Relaxed point defects in K2Zn3O4 (C2/c)

Each is one defect in a periodic cell, named by the atoms that it adds and removes. Nearby atoms may have rearranged, and its site needn't be the most stable one. Unless it was free, the lattice is the bulk crystal's, which may come from another functional.

O in place of one Zn atom (K20O41Zn29, charge -2), relaxed in r2SCAN:
90
Lattice="8.6324 3.1795 -5.5664 7.3724 -9.5384 0.0003 -4.8525 3.1795 -11.1336" pbc="T T T"
Zn 10.835 -3.256 -15.306
O 6.93 -0.794 -15.174
Zn 7.852 -2.409 -14.42
O 9.747 -1.993 -14.151
K 4.812 2.385 -13.886
O 4.028 -1.111 -13.748
K 1.419 3.891 -13.749
O 3.919 5.238 -13.689
Zn 5.932 -0.727 -13.473
O 6.83 -2.372 -12.722
Zn 2.904 0.164 -12.576
Zn 10.216 -3.024 -12.528
O 6.349 0.763 -12.35
O -1.036 3.962 -12.293
O 1.678 -1.264 -11.821
Zn 7.2 -3.902 -11.602
Zn -0.217 -0.768 -11.617
Zn 7.145 2.439 -11.607
O 9.105 -4.275 -11.362
K 4.268 -2.356 -11.251
O 3.458 1.444 -11.292
K 0.807 -3.942 -11.16
K 4.25 4.01 -11.175
K 8.199 -0.691 -11.113
O 3.357 -5.232 -10.891
O 10.706 -2.02 -10.884
K 0.86 2.182 -10.891
Zn 5.176 0.76 -10.724
Zn 5.264 -5.593 -10.628
O 1.943 -1.642 -10.373
O 6.126 -3.901 -9.95
O -1.216 -0.709 -9.923
O 6.104 2.389 -9.916
Zn 9.578 -3.256 -9.741
O 13.014 -3.942 -9.55
O 5.584 -0.725 -9.542
O -1.743 2.399 -9.54
Zn 6.547 -2.355 -8.867
Zn 6.517 3.924 -8.844
Zn -0.798 0.766 -8.709
O 8.469 -1.981 -8.611
K 3.561 -3.75 -8.457
K 3.527 2.179 -8.533
K 0.337 -2.281 -8.362
K 10.984 -0.766 -8.355
K 7.492 -5.492 -8.312
K 7.47 0.787 -8.292
O 10.047 -4.272 -8.119
O 0.888 1.475 -8.1
Zn 4.571 -7.078 -7.881
Zn 11.965 -3.92 -7.871
Zn 4.537 -0.76 -7.838
O 2.734 -1.234 -7.589
O 12.808 -5.592 -7.18
O 5.644 -2.337 -7.137
O -2.027 0.768 -7.127
Zn 8.934 -3.025 -6.969
Zn 1.615 0.149 -6.9
O 4.987 -5.529 -6.803
O 12.319 -2.379 -6.763
O 5.038 0.806 -6.756
Zn 5.909 -3.895 -6.067
Zn 5.901 2.451 -6.055
O 7.835 -4.318 -5.834
O 7.82 2.076 -5.804
K 6.97 -7.203 -5.677
K 10.376 -5.647 -5.697
O 0.386 -1.087 -5.691
K 10.365 0.786 -5.57
K 6.897 -0.698 -5.47
K 2.875 -2.431 -5.385
O 9.445 -1.997 -5.347
O 2.099 1.166 -5.167
Zn 3.985 -5.603 -5.105
Zn 3.993 0.73 -5.084
Zn 11.352 -2.393 -5.04
O 4.881 -3.971 -4.376
O 12.304 -7.158 -4.329
Zn 8.336 -3.289 -4.226
Zn 0.941 -0.08 -4.115
O 4.412 -0.776 -3.944
Zn 5.287 -2.449 -3.263
O 7.186 -2.076 -3.126
O 7.165 -8.387 -2.974
K 6.395 -5.649 -2.964
K 9.8 -7.108 -2.808
O 1.462 -1.129 -2.498
Zn 3.376 -0.733 -2.261
O 4.262 -2.393 -1.57
Zn 0.326 0.119 -1.374

O in place of one Zn atom (K20O41Zn29, charge -4), relaxed in r2SCAN:
90
Lattice="8.6324 3.1795 -5.5664 7.3724 -9.5384 0.0003 -4.8525 3.1795 -11.1336" pbc="T T T"
Zn 10.854 -3.33 -15.297
O 6.99 -0.702 -15.12
Zn 7.86 -2.366 -14.424
O 9.762 -2.112 -14.127
K 4.753 2.37 -13.855
K 1.356 3.899 -13.919
O 4.066 -1.09 -13.803
O 3.94 5.192 -13.629
Zn 5.933 -0.713 -13.442
O 6.877 -2.324 -12.68
Zn 2.784 0.141 -12.607
Zn 10.159 -3.115 -12.503
O 6.384 0.778 -12.329
O -1 3.951 -12.348
O 1.635 -1.226 -11.993
Zn -0.161 -0.754 -11.721
Zn 7.202 -3.899 -11.627
Zn 7.133 2.437 -11.537
O 3.462 1.461 -11.383
O 9.089 -4.343 -11.321
K 4.058 -2.432 -11.274
K 4.211 3.978 -11.098
K 8.165 -0.696 -11.042
K 0.873 2.207 -10.952
O 3.376 -5.284 -10.928
K 1.025 -3.669 -10.911
O 10.676 -2.066 -10.879
Zn 5.134 0.743 -10.773
Zn 5.282 -5.631 -10.716
O 6.146 -3.953 -9.984
O -1.156 -0.704 -9.977
O 6.06 2.402 -9.885
Zn 9.55 -3.283 -9.71
O 5.521 -0.762 -9.634
O 12.987 -3.977 -9.505
O -1.822 2.404 -9.541
O 2.632 -2.32 -9.169
Zn 6.438 -2.374 -8.878
Zn -0.84 0.773 -8.785
Zn 6.491 3.9 -8.741
O 8.391 -2.024 -8.6
K 3.749 -4.331 -8.435
Zn 3.974 -1.233 -8.433
K 3.613 1.967 -8.426
K 7.495 -5.485 -8.292
K 0.283 -2.236 -8.263
K 7.365 0.768 -8.272
O 0.813 1.547 -8.198
O 10.062 -4.278 -8.093
Zn 4.588 -7.176 -7.819
Zn 11.993 -3.884 -7.794
O 5.414 -2.511 -7.239
O -1.992 0.699 -7.139
O 12.98 -5.402 -7
Zn 8.97 -3.015 -6.958
O 3.09 -0.341 -7.041
O 12.152 -2.253 -6.82
Zn 1.393 0.378 -6.82
O 5.079 -5.704 -6.657
O 5.342 0.996 -6.742
Zn 5.884 -3.941 -6.068
Zn 5.97 2.553 -5.9
O 7.814 -4.277 -5.836
K 2.95 -2.49 -5.786
K 10.414 -5.625 -5.651
O 0.397 -1.053 -5.7
O 7.916 1.998 -5.745
K 6.893 -7.213 -5.562
K 6.756 -0.829 -5.648
K 10.387 0.733 -5.643
Zn 3.928 0.59 -5.464
O 9.437 -1.98 -5.337
O 2.007 1.346 -5.095
Zn 3.954 -5.634 -5.038
Zn 11.361 -2.358 -5.037
O 4.829 -3.97 -4.39
O 12.237 -7.094 -4.274
Zn 8.319 -3.247 -4.225
O 4.315 -0.792 -4.067
Zn 1.006 -0.041 -4.106
Zn 5.238 -2.421 -3.299
O 7.142 -2.023 -3.189
O 7.146 -8.414 -2.97
K 6.43 -5.658 -3.007
K 2.326 -3.823 -2.93
K 9.877 -7.083 -2.818
O 1.428 -1.147 -2.52
Zn 3.342 -0.702 -2.364
O 4.204 -2.333 -1.611
Zn 0.275 0.086 -1.379

O in place of one Zn atom (K20O41Zn29, charge -1, atomic moments summing to 0.9 μB), loosely relaxed in r2SCAN:
90
Lattice="8.6324 3.1795 -5.5664 7.3724 -9.5384 0.0003 -4.8525 3.1795 -11.1336" pbc="T T T"
K 9.361 -0.876 -16.668
Zn 10.84 -3.279 -15.307
O 6.905 -0.826 -15.171
Zn 7.831 -2.45 -14.396
O 9.728 -2.012 -14.156
K 4.863 2.434 -13.93
K 1.425 3.889 -13.762
O 3.985 -1.095 -13.701
O 3.926 5.237 -13.686
Zn 5.919 -0.729 -13.47
O 6.8 -2.382 -12.716
Zn 3.01 0.264 -12.587
Zn 10.219 -3.028 -12.527
O 6.333 0.773 -12.354
O -1.049 3.968 -12.307
Zn 7.209 -3.917 -11.604
Zn -0.324 -0.704 -11.581
Zn 7.168 2.449 -11.606
O 1.661 -1.071 -11.53
O 9.109 -4.276 -11.361
K 4.377 -2.38 -11.276
O 3.463 1.455 -11.221
K 4.277 4.021 -11.171
K 8.179 -0.712 -11.089
O 3.346 -5.227 -10.893
O 10.709 -2.015 -10.886
K 0.863 2.249 -10.9
Zn 5.206 0.785 -10.698
Zn 5.259 -5.601 -10.64
O 1.988 -1.781 -10.353
O 6.135 -3.915 -9.946
O -1.242 -0.737 -9.875
O 6.15 2.389 -9.91
Zn 9.578 -3.254 -9.742
O 5.6 -0.736 -9.56
O -1.76 2.39 -9.552
O 13.042 -3.927 -9.534
Zn 6.546 -2.376 -8.851
Zn 6.534 3.929 -8.833
Zn -0.803 0.786 -8.711
O 8.459 -1.987 -8.6
K 3.583 -3.815 -8.479
K 3.526 2.222 -8.532
K 11.003 -0.754 -8.397
K 7.489 -5.495 -8.302
K 0.243 -2.342 -8.302
K 7.495 0.778 -8.289
O 10.069 -4.252 -8.113
O 0.897 1.485 -8.147
Zn 4.578 -7.074 -7.877
Zn 11.978 -3.913 -7.872
Zn 4.538 -0.747 -7.893
O 2.689 -1.189 -7.799
O 12.806 -5.597 -7.181
O 5.558 -2.349 -7.153
O -2.001 0.786 -7.11
Zn 8.948 -3.022 -6.968
Zn 1.592 0.163 -6.942
O 4.983 -5.524 -6.801
O 5.009 0.783 -6.772
O 12.399 -2.382 -6.741
Zn 5.907 -3.897 -6.069
Zn 5.888 2.426 -6.073
O 7.829 -4.292 -5.837
O 7.81 2.077 -5.815
K 10.359 -5.669 -5.714
O 0.423 -1.112 -5.747
K 6.957 -7.167 -5.624
K 10.33 0.791 -5.582
K 2.954 -2.421 -5.526
K 6.885 -0.719 -5.498
O 9.456 -2.004 -5.342
O 2.097 1.128 -5.215
Zn 3.989 -5.604 -5.101
Zn 3.992 0.723 -5.078
Zn 11.346 -2.428 -5.049
O 4.896 -3.971 -4.364
O 12.296 -7.171 -4.344
Zn 8.328 -3.288 -4.223
Zn 0.945 -0.111 -4.142
O 4.403 -0.794 -3.956
Zn 5.305 -2.438 -3.273
O 7.202 -2.051 -3.113
O 7.186 -8.388 -2.993
K 9.781 -7.125 -2.845
K 6.314 -5.607 -2.791
O 1.46 -1.135 -2.507
Zn 3.369 -0.728 -2.273
O 4.29 -2.376 -1.572
Zn 0.325 0.124 -1.384

O in place of one Zn atom (K20O41Zn29, charge -3, atomic moments summing to 0.9 μB), relaxed in r2SCAN:
90
Lattice="8.6324 3.1795 -5.5664 7.3724 -9.5384 0.0003 -4.8525 3.1795 -11.1336" pbc="T T T"
Zn 10.833 -3.293 -15.322
O 6.957 -0.761 -15.166
Zn 7.827 -2.437 -14.495
O 9.729 -2.043 -14.191
K 4.749 2.336 -13.857
K 1.342 3.889 -13.862
O 4.04 -1.127 -13.752
O 3.903 5.227 -13.669
Zn 5.924 -0.752 -13.46
O 6.881 -2.37 -12.748
Zn 10.132 -3.069 -12.554
Zn 2.771 0.088 -12.56
O 6.394 0.763 -12.377
O -1.03 3.939 -12.348
O 1.654 -1.285 -11.814
Zn -0.161 -0.774 -11.706
Zn 7.174 -3.91 -11.643
Zn 7.12 2.438 -11.583
O 9.073 -4.32 -11.371
O 3.47 1.41 -11.344
K 0.814 -3.842 -11.106
K 8.179 -0.71 -11.104
K 4.191 3.966 -11.144
K 3.996 -2.3 -11.027
K 0.861 2.184 -10.951
O 3.332 -5.203 -10.926
O 10.676 -2.057 -10.928
Zn 5.178 0.739 -10.778
Zn 5.242 -5.623 -10.729
O 6.108 -3.939 -9.995
O -1.191 -0.726 -9.983
O 6.067 2.386 -9.919
Zn 9.566 -3.292 -9.756
O 5.679 -0.734 -9.622
O -1.862 2.405 -9.567
O 12.977 -3.975 -9.545
Zn 6.553 -2.394 -8.916
Zn -0.883 0.77 -8.801
Zn 6.473 3.89 -8.802
O 8.473 -2.016 -8.624
O 2.88 -1.939 -8.631
K 10.988 -0.699 -8.487
K 3.536 2.016 -8.477
K 3.771 -4.212 -8.437
K 7.467 -5.505 -8.307
K 0.297 -2.253 -8.344
K 7.498 0.783 -8.327
O 0.785 1.524 -8.223
O 10.028 -4.314 -8.136
Zn 4.517 -0.89 -7.996
Zn 11.94 -3.932 -7.859
Zn 4.554 -7.15 -7.84
O 5.635 -2.435 -7.188
O -2.028 0.723 -7.152
O 12.847 -5.54 -7.105
Zn 8.956 -3.042 -6.975
O 3.038 -0.308 -6.964
O 12.227 -2.343 -6.821
Zn 1.327 0.401 -6.806
O 5.332 0.791 -6.838
O 5.059 -5.647 -6.716
Zn 5.922 -3.929 -6.035
Zn 5.946 2.431 -6.046
O 7.84 -4.322 -5.824
K 2.919 -2.485 -5.768
O 7.885 2.034 -5.783
K 10.364 -5.649 -5.671
O 0.38 -1.039 -5.709
K 10.372 0.726 -5.653
K 6.851 -7.168 -5.545
K 6.899 -0.768 -5.526
Zn 3.919 0.648 -5.369
O 9.432 -2.015 -5.343
Zn 3.945 -5.633 -5.087
Zn 11.347 -2.386 -5.065
O 1.99 1.36 -5.078
O 12.251 -7.185 -4.383
O 4.821 -3.977 -4.403
Zn 8.333 -3.297 -4.206
O 4.333 -0.793 -4.055
Zn 0.973 -0.026 -4.107
Zn 5.239 -2.427 -3.314
O 7.144 -2.09 -3.145
O 7.109 -8.394 -2.963
K 6.363 -5.632 -2.932
K 9.761 -7.061 -2.75
O 1.423 -1.12 -2.519
Zn 3.342 -0.724 -2.361
O 4.205 -2.373 -1.618
Zn 0.285 0.117 -1.383

K in place of one O atom (K21O39Zn30, charge +1), loosely relaxed in r2SCAN:
90
Lattice="8.6324 3.1795 -5.5664 7.3724 -9.5384 0.0003 -4.8525 3.1795 -11.1336" pbc="T T T"
Zn 10.848 -3.294 -15.27
O 6.879 -0.776 -15.081
Zn 7.788 -2.424 -14.339
O 9.694 -2.03 -14.131
K 4.857 2.465 -14.006
K 1.371 3.923 -13.792
O 3.909 5.188 -13.669
O 3.911 -1.116 -13.622
Zn 5.825 -0.729 -13.418
O 6.715 -2.377 -12.677
Zn 10.213 -3.061 -12.512
Zn 2.79 0.15 -12.483
O 6.228 0.838 -12.344
O -1.191 3.918 -12.306
Zn 7.107 -3.939 -11.613
Zn -0.277 -0.805 -11.631
Zn 7.168 2.461 -11.586
O 9.028 -4.255 -11.335
O 1.644 -1.061 -11.334
K 4.46 3.932 -11.322
K 4.197 -2.402 -11.212
K 0.3 2.091 -11.174
K 8.118 -0.722 -11.086
K 0.723 -3.97 -11.034
O 3.244 -5.163 -10.889
O 10.689 -2.017 -10.894
O 3.285 1.209 -10.856
Zn 5.212 0.737 -10.675
Zn 5.125 -5.59 -10.617
O 6.064 -3.949 -9.935
O -1.283 -0.706 -9.914
O 6.15 2.363 -9.89
Zn 9.539 -3.138 -9.734
Zn 2.161 -0.07 -9.71
K 2.172 3.428 -9.673
O 12.958 -3.964 -9.573
O 5.541 -0.76 -9.502
O -1.873 2.488 -9.389
Zn 6.485 -2.403 -8.866
Zn 6.533 3.949 -8.832
Zn -0.938 0.807 -8.733
O 8.374 -2.003 -8.553
O 1.018 1.212 -8.576
K 3.47 -3.817 -8.466
K 10.977 -0.863 -8.433
K 0.105 -2.356 -8.291
K 7.532 0.732 -8.23
K 4.02 2.051 -8.233
K 7.205 -5.445 -8.114
O 10.01 -4.209 -8.08
O 2.686 -1.042 -8.072
Zn 11.956 -3.941 -7.885
Zn 4.605 -0.816 -7.745
Zn 4.513 -6.9 -7.631
O 5.459 -2.506 -7.152
O 12.858 -5.618 -7.132
O -1.885 0.876 -7.044
Zn 8.889 -3.021 -6.914
Zn 1.534 0.172 -6.946
O 12.345 -2.455 -6.718
O 5.165 0.65 -6.599
Zn 5.822 -3.889 -5.905
Zn 5.959 2.433 -5.941
O 7.729 -4.288 -5.764
O 0.435 -1.104 -5.82
O 7.85 2.056 -5.778
K 10.385 -5.569 -5.631
K 2.889 -2.431 -5.582
K 10.299 0.777 -5.633
K 6.984 -7.112 -5.421
Zn 4.028 -5.701 -5.367
K 6.937 -0.801 -5.421
O 9.399 -2.064 -5.27
O 2.074 1.146 -5.31
Zn 11.312 -2.421 -5.037
Zn 3.972 0.733 -5.027
O 12.226 -7.14 -4.315
O 4.771 -4.047 -4.327
Zn 0.9 -0.106 -4.173
Zn 8.287 -3.308 -4.118
O 4.335 -0.828 -3.963
Zn 5.211 -2.476 -3.26
O 7.174 -8.363 -3.023
O 7.11 -2.07 -2.989
K 9.715 -7.1 -2.84
K 6.197 -5.602 -2.682
O 1.341 -1.131 -2.551
Zn 3.232 -0.763 -2.352
O 4.047 -2.516 -1.667
Zn 0.268 0.155 -1.387

K in place of one O atom (K21O39Zn30, charge +3), loosely relaxed in r2SCAN:
90
Lattice="8.6324 3.1795 -5.5664 7.3724 -9.5384 0.0003 -4.8525 3.1795 -11.1336" pbc="T T T"
Zn 10.768 -3.241 -15.327
O 6.915 -0.794 -15.135
Zn 7.807 -2.437 -14.394
O 9.721 -2.016 -14.127
K 4.822 2.145 -13.929
K 1.333 3.969 -13.801
O 4.003 -1.186 -13.702
O 3.808 5.178 -13.683
Zn 5.914 -0.781 -13.435
O 6.817 -2.41 -12.681
Zn 10.121 -3.04 -12.506
Zn 2.834 0.021 -12.547
O 6.308 0.748 -12.319
O -1.064 3.948 -12.298
Zn 7.179 -3.932 -11.556
Zn -0.189 -0.775 -11.611
Zn 7.163 2.411 -11.57
O 9.099 -4.281 -11.309
K 4.376 -2.448 -11.317
O 1.719 -1.187 -11.349
K 0.833 2.305 -11.213
K 0.72 -3.945 -11.083
K 8.169 -0.727 -11.051
K 4.196 3.916 -11.116
O 3.337 1.098 -10.962
O 3.331 -5.201 -10.863
O 10.743 -1.985 -10.924
Zn 5.221 -5.629 -10.686
Zn 5.235 0.696 -10.665
O -1.283 -0.769 -9.94
O 6.103 2.369 -9.924
O 6.177 -4.045 -9.833
Zn 2.248 -0.12 -9.755
Zn 9.568 -3.214 -9.729
O 13.109 -3.989 -9.607
O 5.595 -0.836 -9.538
O -1.747 2.442 -9.437
Zn -0.739 0.72 -8.856
K 3.137 -3.488 -8.779
Zn 6.541 -2.421 -8.835
Zn 6.6 3.872 -8.827
K 8.024 -5.701 -8.606
O 8.436 -2.022 -8.578
O 1.121 1.162 -8.628
K 3.745 2.308 -8.395
K 0.053 -2.357 -8.257
K 10.858 -0.668 -8.31
K 7.512 0.772 -8.289
Zn -3.013 1.804 -8.164
O 10.133 -4.245 -8.134
O 2.715 -1.031 -8.07
Zn 12.031 -3.95 -7.856
Zn 4.638 -0.737 -7.813
K 5.287 -5.142 -7.612
O 12.906 -5.582 -7.171
O 5.408 -2.503 -7.144
O -1.82 0.787 -7.136
Zn 8.946 -3.077 -6.981
Zn 1.585 0.17 -6.95
O 12.376 -2.375 -6.81
O 5.112 0.758 -6.724
Zn 5.947 2.449 -6.036
O 7.725 -4.364 -5.901
O 0.443 -1.074 -5.814
O 7.861 2.079 -5.808
K 10.417 -5.619 -5.662
Zn 6.093 -3.397 -5.631
K 2.927 -2.381 -5.602
K 10.385 0.776 -5.649
K 7 -7.163 -5.485
K 7.05 -0.549 -5.388
O 9.422 -2.128 -5.331
O 2.108 1.147 -5.318
Zn 11.352 -2.452 -5.117
Zn 4.011 0.733 -5.085
Zn 3.814 -5.567 -4.666
O 12.287 -7.147 -4.361
O 4.855 -4.002 -4.345
Zn 8.396 -3.407 -4.198
Zn 0.975 -0.115 -4.169
O 4.389 -0.808 -3.971
Zn 5.241 -2.42 -3.177
O 7.164 -2.2 -3.094
O 7.221 -8.388 -3.031
K 9.802 -7.15 -2.876
K 6.346 -5.662 -2.681
O 1.434 -1.122 -2.534
Zn 3.325 -0.724 -2.304
O 4.184 -2.412 -1.553
Zn 0.326 0.15 -1.393

K in place of one O atom (K21O39Zn30, charge +2, atomic moments summing to 0.6 μB), loosely relaxed in r2SCAN:
90
Lattice="8.6324 3.1795 -5.5664 7.3724 -9.5384 0.0003 -4.8525 3.1795 -11.1336" pbc="T T T"
Zn 10.793 -3.294 -15.323
O 6.898 -0.787 -15.115
Zn 7.803 -2.433 -14.396
O 9.715 -2.064 -14.141
K 4.86 2.328 -13.947
K 1.314 3.989 -13.839
O 3.984 -1.178 -13.672
O 3.768 5.059 -13.74
Zn 5.892 -0.763 -13.422
O 6.79 -2.408 -12.695
Zn 10.201 -3.092 -12.519
Zn 2.872 0.026 -12.515
O 6.276 0.778 -12.328
O -1.045 3.91 -12.278
Zn 7.206 -3.928 -11.6
Zn -0.227 -0.78 -11.601
Zn 7.151 2.43 -11.573
O 1.689 -1.147 -11.36
K 0.883 2.147 -11.423
O 9.112 -4.313 -11.298
K 4.3 -2.466 -11.249
K 0.746 -3.948 -11.064
K 8.162 -0.722 -11.084
K 4.201 3.87 -11.114
O 3.327 -5.215 -10.868
O 10.67 -1.974 -10.924
O 3.331 1.096 -10.906
Zn 5.225 -5.625 -10.658
Zn 5.236 0.706 -10.66
O 6.191 -3.985 -9.906
O -1.285 -0.739 -9.919
O 6.114 2.364 -9.905
Zn 9.597 -3.167 -9.733
Zn 2.222 -0.152 -9.734
O 13.03 -3.97 -9.582
O 5.576 -0.817 -9.53
O -1.808 2.495 -9.357
K 8.366 -5.8 -9.11
Zn 6.552 -2.378 -8.872
Zn -0.837 0.793 -8.825
Zn 6.56 3.909 -8.832
O 8.433 -1.996 -8.567
O 1.08 1.119 -8.622
K 3.329 -3.733 -8.526
K 10.939 -0.771 -8.363
K 3.768 2.265 -8.365
K 0.078 -2.358 -8.284
K 7.528 0.77 -8.285
O 10.089 -4.213 -8.103
O 2.698 -1.118 -8.075
Zn 12.004 -3.921 -7.873
Zn 4.613 -0.778 -7.8
Zn -3.029 2.167 -7.834
K 6.058 -5.113 -7.66
O 12.872 -5.579 -7.164
O 5.473 -2.494 -7.142
O -1.868 0.805 -7.105
Zn 8.916 -3.047 -6.951
Zn 1.554 0.122 -6.962
O 12.373 -2.405 -6.75
O 5.096 0.734 -6.719
Zn 5.919 2.454 -6.03
O 7.728 -4.279 -5.781
O 0.426 -1.101 -5.806
O 7.828 2.079 -5.831
K 10.387 -5.582 -5.65
Zn 6.009 -3.403 -5.581
K 2.882 -2.407 -5.577
K 10.364 0.805 -5.609
K 6.984 -7.171 -5.454
K 7.043 -0.556 -5.391
O 9.413 -2.07 -5.301
O 2.08 1.129 -5.339
Zn 3.902 -5.673 -5.122
Zn 11.332 -2.43 -5.074
Zn 3.981 0.725 -5.094
O 12.233 -7.143 -4.368
O 4.77 -4.039 -4.333
Zn 0.946 -0.111 -4.172
Zn 8.389 -3.327 -4.134
O 4.368 -0.814 -3.975
Zn 5.21 -2.446 -3.204
O 7.197 -8.379 -3.031
O 7.129 -2.146 -3.01
K 9.779 -7.146 -2.859
K 6.258 -5.626 -2.695
O 1.41 -1.112 -2.54
Zn 3.297 -0.737 -2.306
O 4.119 -2.457 -1.595
Zn 0.3 0.155 -1.393

K in place of one Zn atom (K21O40Zn29, charge -1), relaxed in r2SCAN:
90
Lattice="8.6324 3.1795 -5.5664 7.3724 -9.5384 0.0003 -4.8525 3.1795 -11.1336" pbc="T T T"
Zn 10.835 -3.259 -15.299
O 6.992 -0.747 -15.148
Zn 7.852 -2.406 -14.411
O 9.747 -1.99 -14.144
K 4.777 2.345 -13.862
O 4.073 -1.143 -13.846
K 1.43 3.902 -13.822
O 3.926 5.238 -13.685
Zn 5.926 -0.728 -13.476
O 6.815 -2.377 -12.72
Zn 2.828 0.07 -12.698
Zn 10.194 -3.052 -12.531
O 6.369 0.742 -12.324
O -1.102 3.959 -12.312
O 1.759 -1.372 -11.911
Zn -0.086 -0.83 -11.811
Zn 7.17 -3.92 -11.623
Zn 7.122 2.44 -11.568
O 9.072 -4.309 -11.382
O 3.422 1.396 -11.389
K 4.241 -2.452 -11.333
K 0.801 -3.902 -11.167
K 4.226 3.985 -11.205
K 8.16 -0.751 -11.049
K 0.757 2.386 -11.026
O 3.328 -5.205 -10.874
O 10.689 -2.05 -10.892
Zn 5.146 0.756 -10.748
Zn 5.227 -5.61 -10.621
O 6.102 -3.921 -9.959
O -0.933 -0.768 -9.968
O 6.052 2.375 -9.904
Zn 9.561 -3.288 -9.758
K 2.162 -0.174 -9.754
O 13.006 -3.991 -9.583
O 5.38 -0.771 -9.547
O -1.723 2.382 -9.544
Zn 6.479 -2.365 -8.882
Zn 6.526 3.912 -8.84
Zn -0.783 0.745 -8.737
O 8.412 -2.018 -8.635
K 3.629 -3.882 -8.351
K 10.951 -0.777 -8.355
K 3.609 2.402 -8.43
K 7.501 -5.509 -8.303
K 7.418 0.771 -8.299
K 0.188 -2.438 -8.166
O 10.059 -4.291 -8.14
O 0.935 1.418 -8.098
Zn 4.582 -7.116 -7.88
Zn 11.979 -3.921 -7.902
Zn 4.528 -0.798 -7.713
O 2.678 -1.315 -7.604
O 12.843 -5.575 -7.151
O -2.004 0.721 -7.165
O 5.623 -2.361 -7.123
Zn 8.955 -3.024 -6.997
O 5.023 -5.579 -6.785
O 12.304 -2.384 -6.812
Zn 1.589 0.108 -6.8
O 5.01 0.821 -6.752
Zn 5.926 -3.92 -6.041
Zn 5.914 2.462 -6.025
O 7.851 -4.303 -5.869
O 7.82 2.049 -5.779
K 6.972 -7.226 -5.687
O 0.364 -1.116 -5.656
K 10.38 -5.564 -5.626
K 10.448 0.734 -5.576
K 6.933 -0.703 -5.502
K 2.859 -2.467 -5.363
O 9.513 -1.993 -5.377
Zn 3.973 -5.632 -5.108
Zn 11.429 -2.358 -5.056
Zn 3.991 0.748 -5.06
O 2.085 1.13 -5.146
O 4.857 -3.991 -4.388
O 12.282 -7.139 -4.327
Zn 8.379 -3.272 -4.275
Zn 0.921 -0.11 -4.075
O 4.404 -0.781 -3.967
Zn 5.294 -2.458 -3.302
O 7.196 -2.069 -3.208
K 6.447 -5.685 -3.06
O 7.162 -8.417 -2.956
K 9.784 -7.113 -2.845
O 1.437 -1.164 -2.473
Zn 3.353 -0.746 -2.3
O 4.269 -2.383 -1.605
Zn 0.316 0.097 -1.346

Zn in place of one O atom (K20O39Zn31, charge +2), relaxed in r2SCAN:
90
Lattice="8.6324 3.1795 -5.5664 7.3724 -9.5384 0.0003 -4.8525 3.1795 -11.1336" pbc="T T T"
K 9.293 -0.847 -16.634
Zn 10.821 -3.332 -15.279
O 6.865 -0.816 -15.08
Zn 7.738 -2.483 -14.343
O 9.639 -2.115 -14.13
K 4.879 2.446 -13.955
K 8.618 0.839 -13.803
K 1.385 3.956 -13.821
O 3.955 -1.18 -13.659
O 3.945 5.195 -13.64
Zn 5.852 -0.764 -13.386
O 6.727 -2.436 -12.613
Zn 10.194 -3.094 -12.514
Zn 2.835 0.07 -12.507
O 6.276 0.792 -12.33
O -1.133 3.958 -12.272
Zn 7.154 -3.989 -11.556
Zn -0.197 -0.774 -11.583
Zn 7.139 2.476 -11.577
O 9.048 -4.311 -11.299
K 4.297 -2.464 -11.258
O 1.714 -1.19 -11.328
K 4.206 3.91 -11.155
K 8.203 -0.737 -11.09
K 0.765 2.333 -11.118
O 3.276 -5.208 -10.867
O 10.756 -2.045 -10.932
O 3.322 1.09 -10.885
Zn 5.232 0.706 -10.666
Zn 5.149 -5.693 -10.648
O -1.272 -0.781 -9.915
O 6.096 2.359 -9.916
Zn 9.638 -3.25 -9.744
Zn 2.185 -0.125 -9.728
O 6.081 -4.126 -9.634
O 13.077 -3.932 -9.647
O 5.627 -0.846 -9.546
O -1.771 2.387 -9.491
Zn 6.619 -2.384 -8.869
Zn 6.565 3.915 -8.878
K 2.894 -3.542 -8.777
Zn -0.871 0.753 -8.801
O 8.482 -2.019 -8.586
O 1.052 1.106 -8.595
K 7.977 -5.769 -8.415
K 11.037 -0.766 -8.415
K 3.723 2.301 -8.399
K 7.553 0.782 -8.302
O 10.135 -4.264 -8.13
O 2.703 -1.066 -8.054
Zn 5.303 -4.68 -7.878
Zn 12.045 -3.908 -7.931
Zn 4.613 -0.781 -7.865
Zn 4.571 -7.045 -7.787
O 12.877 -5.602 -7.201
O 5.399 -2.692 -7.235
O -1.886 0.869 -7.088
Zn 9.021 -3.052 -6.968
Zn 1.542 0.136 -6.937
O 12.381 -2.413 -6.753
O 5.093 0.688 -6.735
Zn 5.923 2.418 -6.055
O 7.874 -4.338 -5.83
O 0.417 -1.108 -5.793
O 7.829 2.041 -5.794
K 10.432 -5.604 -5.668
Zn 6.094 -3.727 -5.717
K 2.971 -2.416 -5.612
K 10.366 0.738 -5.645
K 7 -7.121 -5.476
K 6.996 -0.675 -5.438
O 9.436 -2.06 -5.32
O 2.088 1.129 -5.321
Zn 4.028 -5.602 -5.204
Zn 11.347 -2.451 -5.065
Zn 3.987 0.712 -5.083
O 12.248 -7.165 -4.375
O 4.867 -4.003 -4.326
Zn 0.958 -0.12 -4.163
Zn 8.434 -3.309 -4.135
O 4.394 -0.815 -3.96
Zn 5.299 -2.423 -3.199
O 7.195 -8.404 -3.026
O 7.21 -2.105 -3.03
K 9.735 -7.146 -2.872
K 6.287 -5.644 -2.658
O 1.435 -1.115 -2.523
Zn 3.335 -0.754 -2.291
O 4.236 -2.416 -1.56
Zn 0.285 0.126 -1.385
